Relaxed structures from a DFT study of AlHCl2 adsorbed on Co(0001)

They can include metastable forms and reference structures, such as a clean host or a free molecule. Learned potentials proposed many of the starting structures, and made any amorphous part.

A slab (AlCl2Co64H, net moment 103.2 μB), relaxed in rev-vdW-DF2 with the first 32 atoms held:
68
Lattice="9.913 0 0 -4.9565 8.5849 0 0 0 22.5" pbc="T T F"
Co 0 1.431 6
Co 2.478 1.431 6
Co 4.957 1.431 6
Co 7.435 1.431 6
Co -1.239 3.577 6
Co 1.239 3.577 6
Co 3.717 3.577 6
Co 6.196 3.577 6
Co -2.478 5.723 6
Co 0 5.723 6
Co 2.478 5.723 6
Co 4.957 5.723 6
Co -3.717 7.87 6
Co -1.239 7.87 6
Co 1.239 7.87 6
Co 3.717 7.87 6
Co 1.239 0.715 8.001
Co 3.717 0.715 8.001
Co 6.196 0.715 8.001
Co 8.674 0.715 8.001
Co 0 2.862 8.001
Co 2.478 2.862 8.001
Co 4.957 2.862 8.001
Co 7.435 2.862 8.001
Co -1.239 5.008 8.001
Co 1.239 5.008 8.001
Co 3.717 5.008 8.001
Co 6.196 5.008 8.001
Co -2.478 7.154 8.001
Co 0 7.154 8.001
Co 2.478 7.154 8.001
Co 4.957 7.154 8.001
Co 0.009 1.426 10.038
Co 2.488 1.416 10.02
Co 4.955 1.425 10.028
Co 7.442 1.427 10.039
Co -1.233 3.571 10.042
Co 1.238 3.578 10.018
Co 6.207 3.576 10.026
Co -2.475 5.725 10.042
Co 0.005 5.724 10.042
Co -3.714 7.862 10.038
Co 1.246 7.866 10.039
Co 3.723 7.865 10.037
Co 3.728 3.585 10.054
Co 2.494 5.712 10.053
Co 4.955 5.712 10.056
Co -1.232 7.868 10.05
Co 2.447 2.836 11.935
Co 1.25 0.719 11.984
Co 3.717 0.74 12.001
Co 6.194 0.711 11.978
Co 8.68 0.719 11.971
Co 4.996 2.845 11.995
Co 0.007 2.856 11.978
Co 7.449 2.856 12.002
Co -1.229 5.011 11.98
Co 1.23 4.993 11.974
Co 6.22 5.004 11.994
Co -2.474 7.158 11.98
Co 0 7.16 11.984
Co 2.473 7.166 11.97
Co 4.97 7.159 11.968
Co 3.702 5.021 12.073
H 6.131 3.49 13.025
Al 3.68 2.93 13.998
Cl 3.612 5.117 14.517
Cl 3.726 1.768 15.757

A slab (AlCl2Co64H, net moment 103.8 μB), relaxed in rev-vdW-DF2 with the first 32 atoms held:
68
Lattice="9.913 0 0 -4.9565 8.5849 0 0 0 22.5" pbc="T T F"
Co 0 1.431 6
Co 2.478 1.431 6
Co 4.957 1.431 6
Co 7.435 1.431 6
Co -1.239 3.577 6
Co 1.239 3.577 6
Co 3.717 3.577 6
Co 6.196 3.577 6
Co -2.478 5.723 6
Co 0 5.723 6
Co 2.478 5.723 6
Co 4.957 5.723 6
Co -3.717 7.87 6
Co -1.239 7.87 6
Co 1.239 7.87 6
Co 3.717 7.87 6
Co 1.239 0.715 8.001
Co 3.717 0.715 8.001
Co 6.196 0.715 8.001
Co 8.674 0.715 8.001
Co 0 2.862 8.001
Co 2.478 2.862 8.001
Co 4.957 2.862 8.001
Co 7.435 2.862 8.001
Co -1.239 5.008 8.001
Co 1.239 5.008 8.001
Co 3.717 5.008 8.001
Co 6.196 5.008 8.001
Co -2.478 7.154 8.001
Co 0 7.154 8.001
Co 2.478 7.154 8.001
Co 4.957 7.154 8.001
Co 0.005 1.438 10.033
Co 2.476 1.431 10.018
Co 4.965 1.432 10.018
Co 7.443 1.435 10.039
Co 3.72 3.577 10.029
Co 6.206 3.572 10.044
Co -2.468 5.715 10.024
Co 4.962 5.724 10.031
Co -3.718 7.872 10.016
Co -1.226 7.864 10.028
Co 3.715 7.861 10.037
Co -1.231 3.573 10.063
Co 1.239 3.582 10.05
Co 0.001 5.723 10.075
Co 2.478 5.726 10.053
Co 1.244 7.858 10.057
Co -2.489 7.136 11.947
Co 1.245 0.711 11.977
Co 3.735 0.74 11.953
Co 6.184 0.739 11.958
Co 8.69 0.69 11.956
Co 0.039 2.83 12.032
Co 2.493 2.831 11.978
Co 7.402 2.839 12.028
Co 4.951 2.855 11.971
Co -1.277 5.027 12.016
Co 1.276 4.997 12.009
Co 3.747 4.986 11.961
Co 6.175 5.025 11.965
Co 2.504 7.17 12.023
Co 4.989 7.162 11.983
Co -0.036 7.183 12.063
Cl -1.239 3.552 13.839
Cl 1.29 6.425 13.852
Al -2.366 8.531 13.9
H -2.352 8.508 15.489

A slab (AlCl2Co64H, net moment 103 μB), relaxed in rev-vdW-DF2 with the first 32 atoms held:
68
Lattice="9.913 0 0 -4.9565 8.5849 0 0 0 22.5" pbc="T T F"
Co 0 1.431 6
Co 2.478 1.431 6
Co 4.957 1.431 6
Co 7.435 1.431 6
Co -1.239 3.577 6
Co 1.239 3.577 6
Co 3.717 3.577 6
Co 6.196 3.577 6
Co -2.478 5.723 6
Co 0 5.723 6
Co 2.478 5.723 6
Co 4.957 5.723 6
Co -3.717 7.87 6
Co -1.239 7.87 6
Co 1.239 7.87 6
Co 3.717 7.87 6
Co 1.239 0.715 8.001
Co 3.717 0.715 8.001
Co 6.196 0.715 8.001
Co 8.674 0.715 8.001
Co 0 2.862 8.001
Co 2.478 2.862 8.001
Co 4.957 2.862 8.001
Co 7.435 2.862 8.001
Co -1.239 5.008 8.001
Co 1.239 5.008 8.001
Co 3.717 5.008 8.001
Co 6.196 5.008 8.001
Co -2.478 7.154 8.001
Co 0 7.154 8.001
Co 2.478 7.154 8.001
Co 4.957 7.154 8.001
Co -0.003 1.432 10.011
Co 2.5 1.436 10.035
Co -1.237 3.578 10.026
Co 6.193 3.574 10.043
Co -2.476 5.715 10.011
Co 0.008 5.718 10.035
Co 4.955 5.71 10.024
Co -3.713 7.865 10.027
Co -1.232 7.883 10.029
Co 1.241 7.873 10.035
Co 3.719 7.872 10.018
Co 4.96 1.425 10.072
Co 7.434 1.422 10.051
Co 1.249 3.577 10.053
Co 3.726 3.574 10.066
Co 2.483 5.713 10.053
Co 1.226 0.734 11.942
Co 6.234 0.686 12.029
Co 8.705 0.7 11.987
Co -0.023 2.835 11.958
Co 2.447 2.847 12.012
Co 4.987 2.878 12.015
Co 7.462 2.873 11.962
Co -1.254 5.012 11.963
Co 1.214 5.024 12.019
Co 3.743 5.03 12.025
Co 6.205 5.031 11.978
Co -2.463 7.13 11.953
Co -0.009 7.131 11.954
Co 4.946 7.147 11.963
Co 2.497 7.18 11.953
Co 3.667 0.681 12.068
Cl 5.013 1.433 13.848
Cl 2.462 4.308 13.837
Al -3.672 7.904 13.882
H -3.662 7.925 15.472

A slab (AlCl2Co64H, net moment 103.8 μB), relaxed in rev-vdW-DF2 with the first 32 atoms held:
68
Lattice="9.913 0 0 -4.9565 8.5849 0 0 0 22.5" pbc="T T F"
Co 0 1.431 6
Co 2.478 1.431 6
Co 4.957 1.431 6
Co 7.435 1.431 6
Co -1.239 3.577 6
Co 1.239 3.577 6
Co 3.717 3.577 6
Co 6.196 3.577 6
Co -2.478 5.723 6
Co 0 5.723 6
Co 2.478 5.723 6
Co 4.957 5.723 6
Co -3.717 7.87 6
Co -1.239 7.87 6
Co 1.239 7.87 6
Co 3.717 7.87 6
Co 1.239 0.715 8.001
Co 3.717 0.715 8.001
Co 6.196 0.715 8.001
Co 8.674 0.715 8.001
Co 0 2.862 8.001
Co 2.478 2.862 8.001
Co 4.957 2.862 8.001
Co 7.435 2.862 8.001
Co -1.239 5.008 8.001
Co 1.239 5.008 8.001
Co 3.717 5.008 8.001
Co 6.196 5.008 8.001
Co -2.478 7.154 8.001
Co 0 7.154 8.001
Co 2.478 7.154 8.001
Co 4.957 7.154 8.001
Co 0.009 1.429 10.035
Co 2.488 1.426 10.033
Co 4.965 1.433 10.04
Co 7.441 1.416 10.014
Co -1.222 3.582 10.011
Co 1.25 3.573 10.037
Co -2.476 5.711 10.044
Co 0.003 5.722 10.041
Co 2.487 5.715 10.042
Co -3.716 7.861 10.039
Co -1.234 7.868 10.037
Co 1.243 7.866 10.039
Co 3.732 7.863 10.045
Co 3.733 3.581 10.054
Co 6.192 3.577 10.06
Co 4.963 5.723 10.064
Co 7.483 2.837 11.93
Co 1.238 0.719 11.964
Co 3.715 0.7 11.973
Co 6.224 0.716 11.974
Co 8.676 0.727 11.976
Co 4.943 2.82 12.029
Co -0.006 2.862 11.979
Co 2.459 2.864 11.965
Co -1.245 4.987 11.986
Co 1.225 5.005 11.974
Co 3.68 5.01 12.017
Co 0 7.141 11.978
Co -2.455 7.154 11.962
Co 2.456 7.168 11.967
Co 4.963 7.193 12.022
Co 6.221 4.995 12.055
Cl 4.917 5.792 13.88
Al 6.658 3.372 14.05
Cl 4.661 2.287 14.38
H 7.216 3.729 15.488
